Relaxed structures from a DFT study of star-C4 adsorbed on Al/Ir-terminated IrAl(110)

They can include metastable forms and reference structures, such as a clean host or a free molecule. Learned potentials proposed many of the starting structures, and made any amorphous part.

A slab (Al32C4Ir32), relaxed in rev-vdW-DF2 with the first 32 atoms held:
68
Lattice="10.4141 0 0 -3.4714 9.8185 0 0 0 22.5" pbc="T T F"
Ir 0.868 1.227 6
Al 3.471 1.227 6
Ir 6.075 1.227 6
Al 8.678 1.227 6
Al 0 3.682 6
Ir 2.603 3.682 6
Al 5.207 3.682 6
Ir 7.81 3.682 6
Ir -0.868 6.136 6
Al 1.736 6.136 6
Ir 4.339 6.136 6
Al 6.943 6.136 6
Al -1.736 8.591 6
Ir 0.868 8.591 6
Al 3.471 8.591 6
Ir 6.075 8.591 6
Al 0 0 8.126
Ir 2.603 0 8.126
Al 5.207 0 8.126
Ir 7.81 0 8.126
Ir -0.868 2.455 8.126
Al 1.736 2.455 8.126
Ir 4.339 2.455 8.126
Al 6.943 2.455 8.126
Al -1.736 4.909 8.126
Ir 0.868 4.909 8.126
Al 3.471 4.909 8.126
Ir 6.075 4.909 8.126
Ir -2.603 7.364 8.126
Al 0 7.364 8.126
Ir 2.603 7.364 8.126
Al 5.207 7.364 8.126
Ir 0.858 1.236 10.205
Ir 2.587 3.638 10.194
Ir 7.794 3.699 10.216
Ir -0.847 6.114 10.236
Ir 4.362 6.166 10.169
Ir 0.888 8.591 10.223
Ir 6.059 8.59 10.21
Al 3.459 1.204 10.262
Al 8.669 1.229 10.267
Ir 6.024 1.253 10.262
Al -0.019 3.68 10.299
Al 5.239 3.663 10.267
Al 1.714 6.162 10.263
Al 6.963 6.155 10.28
Al -1.741 8.599 10.268
Al 3.473 8.601 10.322
Al 3.531 4.905 12.04
Ir 2.583 0.046 12.279
Ir 7.812 0.032 12.309
Ir 9.519 2.449 12.297
Ir 6.128 4.914 12.344
Ir 7.78 7.41 12.28
Ir 0.928 5.013 12.427
Ir 2.467 7.344 12.407
Al 1.632 2.456 12.508
Ir 4.35 2.483 12.496
Al 6.981 2.47 12.524
Al -1.703 4.926 12.523
Al -0.1 7.442 12.519
Al 1.727 9.803 12.548
Al 10.407 0.014 12.57
Al 5.218 7.535 12.846
C 2.409 5.687 13.678
C 4.904 5.756 13.716
C 3.878 3.651 13.858
C 3.678 5.051 14.095

A slab (Al32C4Ir32), relaxed in rev-vdW-DF2 with the first 32 atoms held:
68
Lattice="10.4141 0 0 -3.4714 9.8185 0 0 0 22.5" pbc="T T F"
Ir 0.868 1.227 6
Al 3.471 1.227 6
Ir 6.075 1.227 6
Al 8.678 1.227 6
Al 0 3.682 6
Ir 2.603 3.682 6
Al 5.207 3.682 6
Ir 7.81 3.682 6
Ir -0.868 6.136 6
Al 1.736 6.136 6
Ir 4.339 6.136 6
Al 6.943 6.136 6
Al -1.736 8.591 6
Ir 0.868 8.591 6
Al 3.471 8.591 6
Ir 6.075 8.591 6
Al 0 0 8.126
Ir 2.603 0 8.126
Al 5.207 0 8.126
Ir 7.81 0 8.126
Ir -0.868 2.455 8.126
Al 1.736 2.455 8.126
Ir 4.339 2.455 8.126
Al 6.943 2.455 8.126
Al -1.736 4.909 8.126
Ir 0.868 4.909 8.126
Al 3.471 4.909 8.126
Ir 6.075 4.909 8.126
Ir -2.603 7.364 8.126
Al 0 7.364 8.126
Ir 2.603 7.364 8.126
Al 5.207 7.364 8.126
Ir 0.871 1.227 10.226
Ir 6.053 1.233 10.209
Ir 2.579 3.687 10.225
Ir 7.798 3.701 10.209
Ir -0.899 6.102 10.17
Ir 4.326 6.158 10.225
Ir 0.89 8.632 10.17
Ir 6.076 8.588 10.226
Al 3.47 1.236 10.305
Al 8.655 1.244 10.273
Al -0.016 3.67 10.279
Al 5.202 3.685 10.287
Al 1.773 6.11 10.258
Al 6.934 6.135 10.305
Al -1.766 8.613 10.26
Al 3.477 8.611 10.279
Al 0.041 7.335 12.009
Ir 7.722 0.047 12.286
Ir 4.323 2.445 12.314
Ir 9.472 2.523 12.286
Ir 0.887 4.915 12.348
Ir 6.078 4.927 12.314
Ir 2.604 7.344 12.348
Ir -2.642 7.507 12.402
Ir -1.016 9.808 12.402
Al 10.268 0.103 12.509
Al 1.7 2.469 12.519
Al 3.48 4.903 12.523
Al 5.182 7.393 12.519
Al 6.907 2.48 12.56
Al 5.149 0.056 12.906
Al 8.606 4.945 12.906
C -1.133 8.165 13.636
C -0.18 5.926 13.725
C 1.296 8.012 13.725
C 0.024 7.347 14.027

A slab (Al32C4Ir32), relaxed in rev-vdW-DF2 with the first 32 atoms held:
68
Lattice="10.4141 0 0 -3.4714 9.8185 0 0 0 22.5" pbc="T T F"
Ir 0.868 1.227 6
Al 3.471 1.227 6
Ir 6.075 1.227 6
Al 8.678 1.227 6
Al 0 3.682 6
Ir 2.603 3.682 6
Al 5.207 3.682 6
Ir 7.81 3.682 6
Ir -0.868 6.136 6
Al 1.736 6.136 6
Ir 4.339 6.136 6
Al 6.943 6.136 6
Al -1.736 8.591 6
Ir 0.868 8.591 6
Al 3.471 8.591 6
Ir 6.075 8.591 6
Al 0 0 8.126
Ir 2.603 0 8.126
Al 5.207 0 8.126
Ir 7.81 0 8.126
Ir -0.868 2.455 8.126
Al 1.736 2.455 8.126
Ir 4.339 2.455 8.126
Al 6.943 2.455 8.126
Al -1.736 4.909 8.126
Ir 0.868 4.909 8.126
Al 3.471 4.909 8.126
Ir 6.075 4.909 8.126
Ir -2.603 7.364 8.126
Al 0 7.364 8.126
Ir 2.603 7.364 8.126
Al 5.207 7.364 8.126
Ir 0.85 1.246 10.216
Ir 6.057 1.183 10.193
Ir 2.624 3.661 10.235
Ir 7.833 3.712 10.17
Ir -0.885 6.137 10.211
Ir 4.359 6.137 10.223
Ir 0.857 8.6 10.205
Al 3.451 1.226 10.298
Al 8.71 1.21 10.267
Al 0.02 3.702 10.28
Al 5.185 3.708 10.263
Al 1.729 6.146 10.268
Al 6.944 6.147 10.322
Al -1.746 8.594 10.267
Al 3.458 8.569 10.261
Ir 6.023 8.617 10.261
Al 6.998 2.449 12.039
Ir -0.818 2.464 12.343
Ir 0.837 4.958 12.279
Ir -2.606 7.4 12.307
Ir 2.581 7.412 12.278
Ir -0.897 9.817 12.296
Ir 4.395 2.561 12.424
Ir 5.937 4.89 12.408
Al 0.037 0.019 12.523
Al 5.1 0.004 12.507
Ir 7.82 0.029 12.495
Al 1.766 2.474 12.524
Al 3.369 4.99 12.52
Al 5.196 7.35 12.547
Al -0.01 7.38 12.568
Al -1.73 5.083 12.841
C 5.877 3.232 13.677
C 8.37 3.306 13.713
C 7.348 1.197 13.857
C 7.145 2.597 14.095
